Relaxed structures from a DFT study of interstitial Mn inside the layer in free-standing monolayer 2H-WSe2

They can include metastable forms and reference structures, such as a clean host or a free molecule. Learned potentials proposed many of the starting structures, and made any amorphous part.

A slab (MnSe72W36, charge +2, net moment 1 μB), relaxed in r2SCAN+rVV10:
109
Lattice="19.7951 0 0 -9.8975 17.143 0 0 0 19" pbc="T T F"
Se 0.006 2.07 7.718
Se 6.423 13.232 7.708
Se -6.451 13.255 7.718
Se 3.316 1.928 7.832
Se 6.612 1.912 7.835
Se 9.902 1.91 7.829
Se 13.194 1.907 7.836
Se 16.494 1.916 7.834
Se -1.664 4.798 7.835
Se 1.669 4.8 7.835
Se 4.962 4.77 7.829
Se 8.256 4.762 7.829
Se 11.547 4.761 7.829
Se 14.84 4.766 7.829
Se -3.295 7.62 7.825
Se -0.002 7.625 7.828
Se 3.292 7.618 7.824
Se 6.599 7.61 7.829
Se 9.899 7.614 7.836
Se 13.198 7.61 7.829
Se -4.924 10.444 7.835
Se 4.912 10.431 7.833
Se -1.645 10.47 7.828
Se 1.635 10.467 7.828
Se 8.234 10.467 7.835
Se 11.556 10.468 7.834
Se -3.255 13.329 7.834
Se -0.004 13.326 7.824
Se 3.242 13.322 7.833
Se -4.919 16.192 7.832
Se -1.635 16.197 7.829
Se 1.642 16.195 7.829
Se 4.935 16.182 7.834
Se 9.884 13.357 7.891
Se -8.233 16.198 7.897
Se 8.262 16.166 7.891
W 3.357 0.032 9.5
W 6.618 0.001 9.5
W 9.902 0.009 9.499
W 16.459 0.019 9.5
W 0.018 0.398 9.5
W -1.638 2.887 9.5
W 1.651 2.892 9.5
W 4.96 2.872 9.5
W 8.26 2.863 9.499
W 11.546 2.861 9.499
W 14.848 2.866 9.499
W 0.001 5.732 9.5
W 3.318 5.732 9.5
W 6.609 5.712 9.5
W 9.901 5.71 9.499
W 13.192 5.711 9.499
W 16.481 5.731 9.499
W 4.937 8.542 9.499
W 14.854 8.549 9.499
W -1.65 8.571 9.499
W 1.645 8.568 9.499
W 8.24 8.567 9.499
W 11.556 8.567 9.499
W -6.566 11.423 9.5
W -3.282 11.42 9.499
W -0.004 11.425 9.499
W 3.273 11.413 9.499
W 6.549 11.407 9.5
W 9.896 11.386 9.5
W -7.892 14.101 9.5
W 7.852 14.057 9.501
W -4.917 14.269 9.5
W -1.624 14.292 9.499
W 1.619 14.289 9.499
W 4.906 14.253 9.5
Mn 9.857 15.213 9.501
W 3.292 17.138 9.499
Se 9.883 13.356 11.11
Se -8.233 16.198 11.104
Se 8.26 16.166 11.11
Se 3.316 1.928 11.168
Se 6.613 1.912 11.164
Se 9.903 1.91 11.17
Se 13.194 1.907 11.162
Se 16.493 1.916 11.165
Se -1.665 4.798 11.164
Se 1.669 4.801 11.165
Se 4.962 4.77 11.171
Se 8.256 4.762 11.17
Se 11.547 4.761 11.169
Se 14.84 4.766 11.169
Se -3.295 7.62 11.173
Se -0.002 7.625 11.171
Se 3.292 7.618 11.175
Se 6.599 7.61 11.17
Se 9.899 7.614 11.162
Se 13.198 7.61 11.169
Se -4.924 10.444 11.164
Se 4.911 10.431 11.166
Se -1.644 10.47 11.171
Se 1.635 10.467 11.171
Se 8.234 10.467 11.165
Se 11.556 10.467 11.165
Se -3.255 13.329 11.165
Se -0.004 13.326 11.175
Se 3.242 13.322 11.166
Se -4.919 16.192 11.168
Se -1.635 16.197 11.171
Se 1.642 16.195 11.17
Se 4.934 16.182 11.165
Se 0.006 2.071 11.282
Se 6.422 13.231 11.292
Se -6.45 13.254 11.282

A slab (MnSe72W36, net moment 3 μB), relaxed in r2SCAN+rVV10:
109
Lattice="19.7951 0 0 -9.8975 17.143 0 0 0 19" pbc="T T F"
Se 0.001 2.112 7.727
Se -6.418 13.229 7.727
Se 6.419 13.229 7.727
Se 3.308 1.94 7.844
Se 16.488 1.94 7.844
Se 8.223 10.451 7.845
Se 11.574 10.451 7.845
Se 9.898 13.273 7.822
Se -8.194 16.221 7.821
Se -4.913 16.18 7.844
Se 4.915 16.18 7.845
Se 8.196 16.221 7.822
Se 6.605 1.908 7.861
Se 9.898 1.908 7.86
Se 13.191 1.908 7.861
Se -1.665 4.822 7.854
Se 1.666 4.822 7.854
Se 4.957 4.773 7.855
Se 8.251 4.76 7.86
Se 11.545 4.76 7.86
Se 14.839 4.773 7.855
Se -3.29 7.624 7.853
Se 0.001 7.636 7.856
Se 3.291 7.624 7.853
Se 6.593 7.606 7.855
Se 9.898 7.612 7.861
Se 13.204 7.606 7.855
Se -4.904 10.432 7.854
Se 4.905 10.432 7.854
Se -1.634 10.467 7.856
Se 1.635 10.467 7.856
Se -3.238 13.317 7.854
Se 0.001 13.323 7.853
Se 3.239 13.317 7.854
Se -1.635 16.191 7.855
Se 1.636 16.191 7.855
Mn 9.898 15.238 9.263
W 3.35 0.029 9.492
W 9.898 0.004 9.526
W 16.446 0.029 9.492
W 0.001 0.397 9.476
W -1.636 2.918 9.509
W 1.637 2.918 9.509
W 4.95 2.873 9.519
W 8.252 2.859 9.526
W 11.544 2.859 9.526
W 14.846 2.873 9.519
W -3.313 5.738 9.525
W 0.001 5.747 9.524
W 3.314 5.738 9.525
W 6.603 5.712 9.526
W 9.898 5.71 9.526
W 13.194 5.712 9.526
W -4.935 8.547 9.525
W 4.936 8.547 9.525
W -1.645 8.573 9.529
W 1.646 8.573 9.529
W 8.235 8.562 9.519
W 11.561 8.562 9.519
W -6.538 11.409 9.509
W -3.271 11.412 9.524
W 0.001 11.424 9.529
W 3.272 11.412 9.524
W 6.54 11.409 9.509
W 9.898 11.37 9.492
W -7.903 14.087 9.476
W 7.904 14.088 9.477
W -4.901 14.244 9.509
W 4.902 14.244 9.509
W -1.621 14.286 9.525
W 1.622 14.286 9.525
W -3.284 17.136 9.519
W 3.285 17.136 9.519
Se 9.898 13.338 11.054
Se -8.251 16.188 11.055
Se 8.253 16.188 11.055
Se 3.297 1.915 11.17
Se 6.597 1.904 11.182
Se 9.898 1.907 11.193
Se 13.199 1.904 11.182
Se 16.499 1.915 11.17
Se -1.662 4.805 11.187
Se 1.663 4.805 11.187
Se 4.955 4.766 11.193
Se 8.251 4.76 11.193
Se 11.545 4.76 11.193
Se 14.842 4.765 11.193
Se -3.293 7.622 11.201
Se 0.001 7.63 11.2
Se 3.294 7.622 11.201
Se 6.598 7.612 11.193
Se 9.898 7.621 11.182
Se 13.198 7.612 11.193
Se -4.918 10.443 11.187
Se 4.919 10.443 11.187
Se -1.639 10.47 11.2
Se 1.64 10.47 11.2
Se 8.238 10.473 11.171
Se 11.558 10.473 11.17
Se -3.255 13.323 11.187
Se 0 13.327 11.201
Se 3.256 13.323 11.187
Se -4.941 16.183 11.17
Se -1.643 16.193 11.193
Se 1.644 16.193 11.193
Se 4.942 16.183 11.17
Se 0.001 2.07 11.273
Se -6.455 13.251 11.273
Se 6.456 13.251 11.273

A slab (MnSe72W36, net moment 3 μB), relaxed in r2SCAN+rVV10:
109
Lattice="19.7951 0 0 -9.8975 17.143 0 0 0 19" pbc="T T F"
Se 0.266 2.058 7.659
Se 16.232 2.058 7.659
Se 8.249 15.884 7.659
Se -1.649 4.965 7.785
Se -8.071 16.089 7.785
Se 4.774 16.089 7.786
Se 3.401 1.909 7.914
Se 13.097 1.909 7.914
Se 1.704 4.847 7.914
Se 14.793 4.847 7.914
Se 6.552 13.244 7.914
Se 9.945 13.244 7.914
Se 6.63 1.909 7.983
Se 9.868 1.909 7.983
Se 4.978 4.778 7.986
Se 8.249 4.769 8.007
Se 11.52 4.778 7.986
Se 3.319 7.643 7.983
Se 6.605 7.616 8.007
Se 9.893 7.616 8.007
Se 13.179 7.643 7.983
Se -3.316 7.686 7.952
Se 0.019 7.686 7.953
Se 4.938 10.448 7.983
Se 8.249 10.443 7.986
Se 11.56 10.448 7.983
Se -4.941 10.48 7.981
Se -1.649 10.496 7.978
Se 1.643 10.48 7.981
Se -6.549 13.284 7.952
Se -3.281 13.323 7.978
Se -0.016 13.324 7.978
Se 3.252 13.284 7.953
Se -4.881 16.173 7.953
Se -1.649 16.182 7.981
Se 1.584 16.173 7.953
Mn 18.146 0.952 8.17
W -1.649 3.085 9.371
W -9.699 17.029 9.371
W 6.402 17.03 9.371
W 1.726 2.9 9.525
W 14.772 2.9 9.525
W 8.249 14.199 9.525
W 6.616 0.001 9.646
W 9.881 0.001 9.646
W 4.974 2.856 9.634
W 11.524 2.856 9.634
W -3.291 5.747 9.566
W -0.007 5.747 9.566
W 3.311 5.736 9.634
W 13.186 5.736 9.634
W -4.957 8.585 9.646
W -1.649 8.59 9.63
W 1.66 8.586 9.646
W -6.59 11.413 9.646
W 3.293 11.413 9.646
W 6.586 11.408 9.634
W 9.912 11.408 9.634
W -8.215 14.276 9.566
W -4.931 14.276 9.629
W 1.634 14.276 9.63
W 4.918 14.276 9.566
W -6.573 17.12 9.566
W 3.275 17.12 9.566
W 8.249 2.86 9.667
W 6.604 5.717 9.672
W 9.894 5.717 9.672
W 4.952 8.57 9.667
W 8.249 8.566 9.672
W 11.546 8.57 9.667
W -3.295 11.43 9.653
W -0.002 11.43 9.653
W -1.649 14.282 9.653
Se -0.04 1.881 10.975
Se 16.537 1.881 10.975
Se 8.249 16.237 10.975
Se 3.275 1.894 11.24
Se 13.222 1.894 11.24
Se 1.629 4.745 11.24
Se 14.869 4.746 11.24
Se -1.649 4.776 11.237
Se 6.603 13.36 11.241
Se 9.895 13.36 11.24
Se -8.235 16.183 11.237
Se 4.937 16.183 11.238
Se 6.594 1.9 11.322
Se 9.903 1.9 11.322
Se 4.937 4.755 11.314
Se 8.249 4.76 11.341
Se 11.561 4.755 11.314
Se -3.296 7.609 11.28
Se -0.001 7.608 11.28
Se 3.294 7.617 11.322
Se 6.598 7.62 11.341
Se 9.9 7.62 11.341
Se 13.204 7.617 11.322
Se -4.944 10.478 11.321
Se -1.649 10.472 11.317
Se 1.647 10.478 11.321
Se 4.948 10.483 11.322
Se 8.249 10.491 11.314
Se 11.55 10.483 11.322
Se -6.605 13.34 11.28
Se -3.302 13.335 11.317
Se 0.004 13.335 11.316
Se 3.308 13.34 11.28
Se -4.958 16.194 11.28
Se -1.649 16.187 11.321
Se 1.66 16.194 11.28

A slab (MnSe72W36, net moment 3 μB), relaxed in r2SCAN+rVV10:
109
Lattice="19.7951 0 0 -9.8975 17.143 0 0 0 19" pbc="T T F"
Se 0.267 2.059 7.66
Se 16.228 2.059 7.66
Se 8.247 15.885 7.661
Se -1.65 4.964 7.787
Se -8.074 16.091 7.786
Se 4.774 16.091 7.786
Se 3.399 1.91 7.915
Se 13.096 1.91 7.915
Se 1.703 4.848 7.915
Se 14.792 4.848 7.915
Se 6.551 13.246 7.914
Se 9.944 13.246 7.914
Se 6.628 1.91 7.982
Se 9.867 1.91 7.982
Se 4.977 4.779 7.986
Se 8.248 4.77 8.006
Se 11.518 4.779 7.986
Se 3.317 7.644 7.982
Se 6.604 7.617 8.006
Se 9.891 7.617 8.006
Se 13.178 7.644 7.982
Se -3.318 7.686 7.952
Se 0.018 7.686 7.952
Se 4.937 10.449 7.982
Se 8.247 10.445 7.986
Se 11.558 10.449 7.982
Se -4.942 10.481 7.98
Se -1.65 10.497 7.977
Se 1.642 10.481 7.98
Se -6.551 13.286 7.952
Se -3.283 13.325 7.977
Se -0.017 13.325 7.977
Se 3.251 13.286 7.952
Se -4.883 16.174 7.952
Se -1.65 16.184 7.98
Se 1.583 16.174 7.952
Mn 18.145 0.955 8.158
W -1.65 3.083 9.371
W -9.703 17.032 9.371
W 6.404 17.032 9.371
W 1.725 2.902 9.526
W 14.77 2.902 9.526
W 8.247 14.2 9.526
W 6.615 0.002 9.645
W 9.88 0.002 9.645
W 4.973 2.857 9.634
W 11.522 2.857 9.634
W -3.292 5.748 9.567
W -0.008 5.748 9.567
W 3.31 5.737 9.634
W 13.185 5.737 9.634
W -4.959 8.587 9.645
W -1.65 8.592 9.629
W 1.659 8.587 9.645
W -6.591 11.415 9.645
W 3.291 11.415 9.645
W 6.585 11.409 9.634
W 9.91 11.409 9.634
W -8.217 14.277 9.566
W -4.933 14.278 9.629
W 1.633 14.278 9.629
W 4.917 14.277 9.566
W -6.574 17.122 9.566
W 3.274 17.122 9.567
W 8.247 2.861 9.666
W 6.603 5.718 9.672
W 9.892 5.718 9.672
W 4.951 8.571 9.666
W 8.248 8.567 9.671
W 11.544 8.571 9.666
W -3.296 11.432 9.651
W -0.003 11.432 9.651
W -1.65 14.284 9.651
Se -0.041 1.883 10.976
Se 16.536 1.882 10.976
Se 8.248 16.239 10.976
Se 3.275 1.895 11.241
Se 13.22 1.895 11.241
Se 1.628 4.747 11.241
Se 14.867 4.747 11.241
Se -1.65 4.777 11.237
Se 6.601 13.361 11.241
Se 9.894 13.361 11.241
Se -8.237 16.185 11.236
Se 4.937 16.185 11.237
Se 6.594 1.901 11.322
Se 9.901 1.901 11.322
Se 4.936 4.756 11.314
Se 8.247 4.761 11.34
Se 11.559 4.756 11.314
Se -3.298 7.61 11.28
Se -0.002 7.61 11.28
Se 3.292 7.619 11.321
Se 6.596 7.621 11.34
Se 9.899 7.621 11.34
Se 13.203 7.619 11.322
Se -4.946 10.48 11.319
Se -1.65 10.474 11.315
Se 1.646 10.479 11.32
Se 4.946 10.484 11.321
Se 8.248 10.491 11.313
Se 11.549 10.484 11.321
Se -6.606 13.341 11.28
Se -3.303 13.336 11.315
Se 0.003 13.336 11.315
Se 3.306 13.341 11.28
Se -4.959 16.195 11.28
Se -1.65 16.188 11.32
Se 1.659 16.195 11.28

A slab (MnSe72W36, net moment 1 μB), relaxed in r2SCAN+rVV10:
109
Lattice="19.7951 0 0 -9.8975 17.143 0 0 0 19" pbc="T T F"
Se 0 2.093 7.725
Se -6.435 13.239 7.726
Se 6.436 13.24 7.725
Se 3.301 1.925 7.836
Se 6.6 1.906 7.84
Se 9.898 1.908 7.835
Se 13.196 1.906 7.84
Se 16.495 1.925 7.836
Se -1.664 4.814 7.834
Se 1.665 4.814 7.834
Se 4.956 4.769 7.832
Se 8.251 4.76 7.834
Se 11.545 4.761 7.834
Se 14.84 4.769 7.832
Se -3.292 7.624 7.827
Se 0 7.634 7.829
Se 3.292 7.624 7.827
Se 6.596 7.61 7.832
Se 9.898 7.618 7.84
Se 13.2 7.61 7.833
Se -4.911 10.438 7.835
Se 4.912 10.438 7.834
Se -1.637 10.469 7.83
Se 1.637 10.469 7.829
Se 8.232 10.465 7.836
Se 11.565 10.465 7.837
Se -3.246 13.32 7.835
Se 0 13.325 7.827
Se 3.247 13.321 7.834
Se -4.93 16.181 7.837
Se -1.64 16.193 7.833
Se 1.641 16.193 7.833
Se 4.931 16.182 7.836
Se 9.898 13.324 7.89
Se -8.239 16.196 7.89
Se 8.241 16.195 7.89
W 3.346 0.027 9.5
W 9.898 0.005 9.501
W 16.451 0.027 9.499
W 0.001 0.402 9.499
W -1.637 2.917 9.5
W 1.637 2.918 9.5
W 4.948 2.872 9.5
W 8.252 2.859 9.501
W 11.545 2.859 9.501
W 14.848 2.872 9.5
W -3.313 5.739 9.501
W 0 5.747 9.501
W 3.314 5.739 9.5
W 6.603 5.712 9.501
W 9.898 5.711 9.501
W 13.193 5.712 9.501
W -4.934 8.547 9.501
W 4.935 8.547 9.501
W -1.645 8.574 9.501
W 1.646 8.574 9.501
W 8.235 8.565 9.501
W 11.561 8.565 9.501
W -6.54 11.409 9.501
W -3.271 11.413 9.502
W 0 11.424 9.502
W 3.272 11.413 9.501
W 6.541 11.41 9.5
W 9.898 11.376 9.5
W -7.899 14.085 9.499
W 7.9 14.085 9.5
W -4.902 14.245 9.501
W 4.903 14.245 9.5
W -1.621 14.286 9.502
W 1.622 14.286 9.501
Mn 9.899 15.238 9.492
W -3.286 17.135 9.501
W 3.288 17.135 9.501
Se 9.898 13.326 11.105
Se -8.24 16.195 11.105
Se 8.242 16.195 11.105
Se 3.3 1.925 11.164
Se 6.6 1.906 11.161
Se 9.898 1.908 11.168
Se 13.196 1.906 11.161
Se 16.496 1.924 11.164
Se -1.664 4.813 11.167
Se 1.665 4.813 11.167
Se 4.955 4.769 11.169
Se 8.251 4.761 11.168
Se 11.545 4.761 11.168
Se 14.841 4.769 11.169
Se -3.292 7.623 11.175
Se 0.001 7.634 11.173
Se 3.293 7.623 11.175
Se 6.596 7.611 11.169
Se 9.898 7.618 11.161
Se 13.2 7.61 11.17
Se -4.911 10.438 11.168
Se 4.913 10.438 11.167
Se -1.637 10.469 11.174
Se 1.638 10.469 11.173
Se 8.232 10.466 11.164
Se 11.564 10.466 11.164
Se -3.247 13.321 11.168
Se 0.001 13.325 11.176
Se 3.248 13.321 11.167
Se -4.931 16.182 11.164
Se -1.64 16.193 11.17
Se 1.641 16.193 11.17
Se 4.932 16.182 11.164
Se 0 2.092 11.275
Se -6.436 13.24 11.275
Se 6.437 13.24 11.275

A slab (MnSe72W36, charge +1, net moment 2 μB), relaxed in r2SCAN+rVV10:
109
Lattice="19.7951 0 0 -9.8975 17.143 0 0 0 19" pbc="T T F"
Se 0.001 2.084 7.722
Se -6.443 13.244 7.723
Se 6.444 13.244 7.722
Se 3.308 1.926 7.835
Se 6.605 1.908 7.837
Se 9.898 1.908 7.831
Se 13.191 1.908 7.837
Se 16.488 1.926 7.835
Se -1.666 4.808 7.833
Se 1.667 4.808 7.833
Se 4.958 4.769 7.829
Se 8.252 4.76 7.831
Se 11.544 4.76 7.831
Se 14.839 4.769 7.83
Se -3.293 7.622 7.826
Se 0 7.63 7.829
Se 3.294 7.622 7.825
Se 6.597 7.608 7.83
Se 9.898 7.612 7.837
Se 13.2 7.608 7.83
Se -4.917 10.438 7.834
Se 4.918 10.439 7.834
Se -1.64 10.471 7.829
Se 1.64 10.471 7.829
Se 8.234 10.458 7.835
Se 11.563 10.458 7.835
Se -3.25 13.325 7.834
Se 0.001 13.326 7.826
Se 3.251 13.325 7.834
Se -4.925 16.186 7.835
Se -1.638 16.194 7.83
Se 1.64 16.194 7.83
Se 4.927 16.187 7.835
Se 9.898 13.318 7.886
Se -8.234 16.198 7.886
Se 8.236 16.198 7.886
W 3.352 0.029 9.5
W 9.898 0.006 9.5
W 16.446 0.029 9.5
W 0.001 0.406 9.5
W -1.646 2.906 9.5
W 1.647 2.906 9.5
W 4.953 2.872 9.5
W 8.254 2.86 9.5
W 11.543 2.86 9.5
W 14.843 2.872 9.5
W 0.001 5.739 9.499
W 3.315 5.736 9.499
W 6.604 5.711 9.5
W 9.898 5.708 9.5
W 13.192 5.711 9.5
W 16.481 5.736 9.5
W 4.939 8.547 9.5
W 14.858 8.547 9.5
W -1.647 8.573 9.5
W 1.648 8.573 9.5
W 8.238 8.56 9.5
W 11.559 8.56 9.5
W -6.554 11.407 9.5
W -3.278 11.416 9.5
W 0.001 11.426 9.5
W 3.278 11.416 9.5
W 6.555 11.407 9.5
W 9.899 11.369 9.5
W -7.896 14.082 9.501
W 7.897 14.082 9.501
W -4.907 14.259 9.5
W -1.623 14.288 9.5
W 1.624 14.288 9.5
W 4.908 14.259 9.5
Mn 9.898 15.238 9.503
W -3.284 17.139 9.5
W 3.285 17.139 9.5
Se 9.898 13.317 11.116
Se -8.233 16.199 11.116
Se 8.235 16.198 11.116
Se 3.308 1.927 11.164
Se 6.605 1.908 11.162
Se 9.898 1.908 11.169
Se 13.191 1.908 11.162
Se 16.488 1.926 11.164
Se -1.666 4.808 11.166
Se 1.667 4.808 11.166
Se 4.958 4.769 11.17
Se 8.252 4.76 11.168
Se 11.544 4.76 11.169
Se 14.839 4.769 11.17
Se -3.293 7.622 11.174
Se 0.001 7.63 11.17
Se 3.294 7.622 11.173
Se 6.596 7.608 11.17
Se 9.898 7.611 11.163
Se 13.2 7.608 11.17
Se -4.917 10.438 11.166
Se 4.918 10.438 11.166
Se -1.639 10.47 11.171
Se 1.64 10.47 11.17
Se 8.234 10.458 11.165
Se 11.563 10.458 11.165
Se -3.25 13.325 11.166
Se 0.001 13.326 11.174
Se 3.251 13.325 11.166
Se -4.925 16.187 11.165
Se -1.638 16.194 11.17
Se 1.64 16.194 11.17
Se 4.926 16.187 11.165
Se 0.001 2.085 11.277
Se -6.442 13.243 11.278
Se 6.443 13.243 11.278

A slab (MnSe72W36, charge +1, net moment 2 μB), relaxed in HSE06:
109
Lattice="19.7233 0 0 -9.8616 17.0809 0 0 0 19" pbc="T T F"
Se 0 2.088 7.728
Se -6.409 13.19 7.727
Se 6.409 13.19 7.727
Se 3.298 1.924 7.839
Se 6.582 1.902 7.842
Se 9.862 1.902 7.835
Se 13.142 1.902 7.842
Se 16.425 1.925 7.839
Se 8.222 4.742 7.835
Se 11.502 4.743 7.835
Se -1.661 4.795 7.837
Se 1.661 4.795 7.837
Se 4.94 4.754 7.833
Se 14.784 4.754 7.834
Se -3.28 7.595 7.83
Se 0 7.604 7.833
Se 3.281 7.595 7.829
Se 6.571 7.579 7.833
Se 9.862 7.583 7.841
Se 13.153 7.579 7.834
Se -4.895 10.398 7.837
Se -1.633 10.432 7.833
Se 1.633 10.432 7.833
Se 4.895 10.398 7.837
Se 8.2 10.416 7.839
Se 11.524 10.415 7.839
Se -3.234 13.275 7.837
Se 0 13.277 7.83
Se 3.234 13.275 7.837
Se -4.902 16.128 7.839
Se -1.631 16.135 7.834
Se 1.631 16.135 7.834
Se 4.902 16.128 7.839
Se 9.862 13.254 7.888
Se -8.191 16.148 7.89
Se 8.192 16.148 7.89
W 3.349 0.035 9.5
W 9.862 0.006 9.501
W 16.375 0.035 9.5
W 0.001 0.413 9.5
W 8.224 2.85 9.501
W -1.642 2.903 9.5
W 1.642 2.903 9.5
W 4.936 2.864 9.5
W 11.5 2.85 9.501
W 14.788 2.864 9.501
W 0 5.721 9.5
W 3.303 5.717 9.5
W 6.58 5.69 9.5
W 9.862 5.687 9.5
W 13.144 5.69 9.501
W 16.42 5.717 9.501
W -1.641 8.542 9.501
W 1.641 8.542 9.501
W 4.919 8.515 9.5
W 8.205 8.527 9.5
W 11.518 8.527 9.5
W 14.805 8.515 9.501
W 9.862 11.318 9.499
W -6.524 11.36 9.5
W -3.263 11.373 9.501
W 0 11.384 9.501
W 3.264 11.373 9.5
W 6.525 11.36 9.5
W -7.859 14.026 9.5
W 7.86 14.026 9.499
W -4.883 14.204 9.501
W -1.615 14.236 9.501
W 1.616 14.236 9.501
W 4.883 14.204 9.5
Mn 9.863 15.181 9.499
W -3.269 17.076 9.501
W 3.27 17.076 9.501
Se 9.861 13.254 11.111
Se -8.191 16.148 11.11
Se 8.192 16.147 11.11
Se 3.298 1.924 11.162
Se 6.582 1.902 11.159
Se 9.862 1.902 11.166
Se 13.142 1.902 11.16
Se 16.426 1.924 11.162
Se 8.222 4.743 11.166
Se 11.502 4.743 11.166
Se -1.661 4.795 11.164
Se 1.661 4.795 11.164
Se 4.94 4.754 11.167
Se 14.784 4.754 11.168
Se -3.28 7.595 11.172
Se 0 7.604 11.169
Se 3.281 7.595 11.171
Se 6.571 7.579 11.167
Se 9.862 7.583 11.159
Se 13.153 7.579 11.167
Se -4.896 10.398 11.164
Se -1.633 10.432 11.169
Se 1.633 10.432 11.169
Se 4.896 10.398 11.164
Se 8.201 10.416 11.161
Se 11.523 10.416 11.161
Se -3.235 13.275 11.164
Se 0 13.277 11.172
Se 3.235 13.275 11.164
Se -4.902 16.128 11.162
Se -1.631 16.135 11.168
Se 1.631 16.135 11.168
Se 4.903 16.128 11.162
Se 0 2.088 11.273
Se -6.41 13.19 11.273
Se 6.41 13.19 11.272

A slab (MnSe72W36, net moment 3 μB), relaxed in HSE06:
109
Lattice="19.7233 0 0 -9.8616 17.0809 0 0 0 19" pbc="T T F"
Se 0 2.135 7.736
Se -6.367 13.163 7.736
Se 6.367 13.163 7.736
Se 9.862 13.161 7.777
Se -8.113 16.191 7.778
Se 8.113 16.191 7.778
Se 3.308 1.948 7.863
Se 6.587 1.903 7.895
Se 9.862 1.9 7.901
Se 13.137 1.903 7.895
Se 16.416 1.948 7.863
Se 8.222 4.741 7.901
Se 11.502 4.74 7.901
Se -1.662 4.816 7.884
Se 1.662 4.816 7.883
Se 4.941 4.76 7.892
Se 14.782 4.76 7.892
Se -3.277 7.595 7.893
Se 0 7.61 7.895
Se 3.277 7.595 7.893
Se 6.565 7.572 7.892
Se 9.862 7.575 7.895
Se 13.159 7.571 7.892
Se -4.876 10.384 7.883
Se -1.625 10.426 7.895
Se 1.626 10.426 7.895
Se 4.877 10.384 7.883
Se 8.183 10.392 7.863
Se 11.541 10.392 7.863
Se -3.215 13.262 7.884
Se 0 13.271 7.893
Se 3.215 13.262 7.884
Se -4.875 16.121 7.863
Se -1.623 16.13 7.892
Se 1.623 16.13 7.892
Se 4.875 16.121 7.863
Mn 9.862 15.181 9.061
W 0 0.39 9.448
W -7.879 14.035 9.447
W 7.88 14.035 9.447
W 3.348 0.033 9.493
W 16.376 0.033 9.494
W -1.634 2.911 9.522
W 1.635 2.911 9.522
W 4.935 2.864 9.547
W 14.789 2.864 9.547
W 8.203 8.525 9.547
W 11.52 8.525 9.547
W 9.862 11.315 9.493
W -6.512 11.36 9.522
W 6.513 11.36 9.522
W -4.878 14.191 9.522
W 4.879 14.191 9.522
W -3.268 17.072 9.547
W 3.269 17.072 9.547
W 9.862 0.002 9.563
W 8.222 2.847 9.563
W 11.501 2.847 9.563
W -3.301 5.716 9.56
W 0 5.725 9.555
W 3.302 5.716 9.559
W 6.579 5.689 9.563
W 9.862 5.687 9.563
W 13.145 5.689 9.563
W -4.916 8.514 9.56
W -1.639 8.541 9.566
W 1.64 8.541 9.566
W 4.917 8.514 9.559
W -3.258 11.368 9.555
W 0 11.38 9.566
W 3.259 11.368 9.555
W -1.615 14.232 9.559
W 1.616 14.232 9.56
Se 9.862 13.3 11.009
Se -8.233 16.121 11.009
Se 8.233 16.121 11.009
Se 3.281 1.899 11.181
Se 6.57 1.893 11.21
Se 9.862 1.898 11.227
Se 13.154 1.893 11.211
Se 16.443 1.899 11.181
Se 4.935 4.744 11.224
Se 8.221 4.741 11.227
Se 11.503 4.741 11.228
Se 14.789 4.745 11.224
Se -1.654 4.777 11.211
Se 1.655 4.777 11.211
Se -3.282 7.592 11.234
Se 0 7.598 11.232
Se 3.283 7.592 11.234
Se 6.575 7.585 11.224
Se 9.862 7.595 11.211
Se 13.149 7.585 11.224
Se -4.906 10.409 11.211
Se -1.636 10.432 11.232
Se 1.636 10.432 11.232
Se 4.907 10.409 11.211
Se 8.212 10.44 11.181
Se 11.512 10.44 11.181
Se -3.252 13.275 11.211
Se 0 13.277 11.234
Se 3.252 13.275 11.211
Se -4.931 16.122 11.181
Se -1.64 16.132 11.224
Se 1.64 16.132 11.224
Se 4.932 16.122 11.181
Se 0 2.039 11.264
Se -6.451 13.212 11.263
Se 6.451 13.212 11.263
